Relaxed crystal structures

TlPb2Br5 (I4/mcm), relaxed in PBE:
{"group": "I4/mcm", "cell": {"a": 8.531, "c": 14.786}, "sites": [["Tl", "4a", 0, 0, 0.25], ["Pb", "8h", 0.1661, 0.6661, 0], ["Br", "4c", 0, 0, 0], ["Br", "16l", 0.1558, 0.6558, 0.365]]}

TlSr2I5 (I4/mcm), relaxed in PBE:
{"group": "I4/mcm", "cell": {"a": 9.216, "c": 15.462}, "sites": [["Tl", "4a", 0, 0, 0.25], ["Sr", "8h", 0.1561, 0.6561, 0], ["I", "4c", 0, 0, 0], ["I", "16l", 0.1503, 0.6503, 0.3634]]}

TlSrI3 (Cmcm), relaxed in PBE:
{"group": "Cmcm", "cell": {"a": 4.773, "b": 15.651, "c": 12.078}, "sites": [["Tl", "4c", 0, 0.2536, 0.25], ["Sr", "4a", 0, 0, 0], ["I", "4c", 0, 0.9154, 0.25], ["I", "8f", 0, 0.6384, 0.0601]]}

TlYbI3 (Cmcm), relaxed in PBE:
{"group": "Cmcm", "cell": {"a": 4.573, "b": 15.404, "c": 11.762}, "sites": [["Tl", "4c", 0, 0.2587, 0.25], ["Yb", "4a", 0, 0, 0], ["I", "4c", 0, 0.9283, 0.25], ["I", "8f", 0, 0.6352, 0.0534]]}

Tl3Lu2Br9 (P-3m1), relaxed in PBE:
{"group": "P-3m1", "cell": {"a": 7.762, "c": 9.758}, "sites": [["Tl", "1a", 0, 0, 0], ["Tl", "2d", "1/3", "2/3", 0.5905], ["Lu", "2d", "1/3", "2/3", 0.1773], ["Br", "3e", 0.5, 0, 0], ["Br", "6i", 0.1674, 0.8326, 0.3279]]}

Cs2TlBr3 (C2/m), relaxed in PBE:
{"group": "C2/m", "cell": {"a": 8.794, "b": 15.232, "c": 8.788, "beta": 109.55}, "sites": [["Tl", "4g", 0, 0.1674, 0], ["Cs", "2b", 0, 0.5, 0], ["Cs", "2c", 0, 0, 0.5], ["Cs", "4h", 0, 0.6647, 0.5], ["Br", "4i", 0.2316, 0, 0.2348], ["Br", "8j", 0.252, 0.3264, 0.235]]}

Cs4TlIBr4 (C2/m), relaxed in PBE:
{"group": "C2/m", "cell": {"a": 17.215, "b": 5.198, "c": 12.77, "beta": 119.41}, "sites": [["Tl", "2a", 0, 0, 0], ["I", "2c", 0, 0, 0.5], ["Br", "4i", 0.589, 0, 0.9073], ["Br", "4i", 0.197, 0, 0.2818], ["Cs", "4i", 0.2017, 0, 0.8146], ["Cs", "4i", 0.6076, 0, 0.3896]]}

Cs4TlIBr4 (I4/m), relaxed in PBE:
{"group": "I4/m", "cell": {"a": 11.666, "c": 7.306}, "sites": [["Tl", "2a", 0, 0, 0], ["I", "2b", 0, 0, 0.5], ["Br", "8h", 0.2866, 0.097, 0], ["Cs", "8h", 0.1923, 0.3959, 0]]}

Cs2TlBr3 (P-3m1), relaxed in PBE:
{"group": "P-3m1", "cell": {"a": 6.016, "c": 7.522}, "sites": [["Tl", "1a", 0, 0, 0], ["Cs", "2d", "1/3", "2/3", 0.3287], ["Br", "1b", 0, 0, 0.5], ["Br", "2d", "1/3", "2/3", 0.8463]]}

Cs4TlIBr4 (P-1), relaxed in PBE:
{"group": "P-1", "cell": {"a": 8.985, "b": 10.428, "c": 11.656, "alpha": 76.95, "beta": 105.23, "gamma": 106.81}, "sites": [["Tl", "2i", 0.2936, 0.0429, 0.103], ["I", "2i", 0.8092, 0.5517, 0.6005], ["Br", "2i", -0.003, 0.2286, 0.0039], ["Br", "2i", 0.5735, 0.8584, 0.1837], ["Br", "2i", 0.5793, 0.3367, 0.196], ["Br", "2i", 0.195, 0.9538, 0.3812], ["Cs", "2i", 0.4983, 0.7641, 0.4992], ["Cs", "2i", 0.1201, 0.3381, 0.7206], ["Cs", "2i", 0.1192, 0.8625, 0.7057], ["Cs", "2i", 0.706, 0.4476, 0.9117]]}
